Relaxed surfaces of SrCu4Si (Cmmm)

Miller indices refer to the conventional cell with roughly a = 5.4 Å, b = 8.8 Å, c = 4.1 Å. A slab's termination, or an adsorbate's site, needn't be the most stable one. Unless it was free, the lattice is the bulk crystal's, which may come from another functional.

A (010) slab (8 Cu, 2 Si and 2 Sr atoms), relaxed in RPBE with the first 6 atoms held:
12
Lattice="4.1074 0 0 0 5.5203 0 0 0 22.9432" pbc="T T F"
Sr 0 0 6.363
Si 2.054 2.76 6.665
Cu 0 2.76 7.821
Cu 2.054 1.38 8.675
Cu 2.054 4.14 8.675
Cu 0 0 9.544
Si 2.054 0 10.834
Sr 0 2.76 10.851
Cu 0 0 12.38
Cu 2.054 1.421 12.985
Cu 2.054 4.099 12.985
Cu 0 2.76 13.72

A (010) slab (8 Cu, 2 Si and 2 Sr atoms), relaxed in RPBE with the first 6 atoms held:
12
Lattice="4.1074 0 0 0 5.5203 0 0 0 22.9432" pbc="T T F"
Cu 0 2.76 6.68
Cu 2.054 1.425 7.413
Cu 2.054 4.095 7.413
Cu 0 0 8.023
Si 2.054 0 9.544
Sr 0 2.76 9.544
Cu 0 0 10.863
Cu 2.054 1.331 11.711
Cu 2.054 4.189 11.711
Cu 0 2.76 12.573
Si 2.054 2.76 13.704
Sr 0 0 14.037

A (010) slab with S added as an adsorbate (16 Cu, 1 S, 4 Si and 4 Sr atoms), relaxed in RPBE with the first 12 atoms held:
25
Lattice="4.1074 5.5203 0 -4.1074 5.5203 0 0 0 22.9432" pbc="T T F"
Cu 0 2.76 6.68
Cu 0 8.28 6.68
Cu -2.054 4.095 7.413
Cu 2.054 4.095 7.413
Cu -2.054 6.946 7.413
Cu 2.054 6.946 7.413
Cu 0 0 8.023
Cu 0 5.52 8.023
Sr 0 2.76 9.544
Si -2.054 5.52 9.544
Si 2.054 5.52 9.544
Sr 0 8.28 9.544
Cu -0.003 0.036 10.887
Cu 0.003 5.556 10.887
Cu -2.054 4.177 11.697
Cu 2.054 4.184 11.688
Cu -2.054 6.828 11.732
Cu 2.054 6.796 11.778
Cu -0.009 2.684 12.57
Cu 0.009 8.204 12.57
Si 2.054 2.798 13.646
Si -2.054 2.779 13.693
Sr -0.037 5.461 14.174
Sr 0.037 10.981 14.174
S -2.054 3.88 15.607

A (010) slab with S added as an adsorbate (16 Cu, 1 S, 4 Si and 4 Sr atoms), relaxed in RPBE with the first 12 atoms held:
25
Lattice="4.1074 5.5203 0 -4.1074 5.5203 0 0 0 22.9432" pbc="T T F"
Cu 0 2.76 6.68
Cu 0 8.28 6.68
Cu -2.054 4.095 7.413
Cu 2.054 4.095 7.413
Cu -2.054 6.946 7.413
Cu 2.054 6.946 7.413
Cu 0 0 8.023
Cu 0 5.52 8.023
Sr 0 2.76 9.544
Si -2.054 5.52 9.544
Si 2.054 5.52 9.544
Sr 0 8.28 9.544
Cu -4.092 5.525 10.884
Cu 0.015 5.516 10.884
Cu 2.076 4.174 11.721
Cu -2.031 6.867 11.721
Cu -2.04 4.285 11.763
Cu 2.067 6.755 11.763
Cu 0.039 2.76 12.488
Cu -0.003 8.28 12.592
Si -2.043 2.76 13.547
Si -2.03 8.28 13.705
Sr -0.04 0.107 14.198
Sr -0.04 5.414 14.198
S -1.614 2.76 15.648
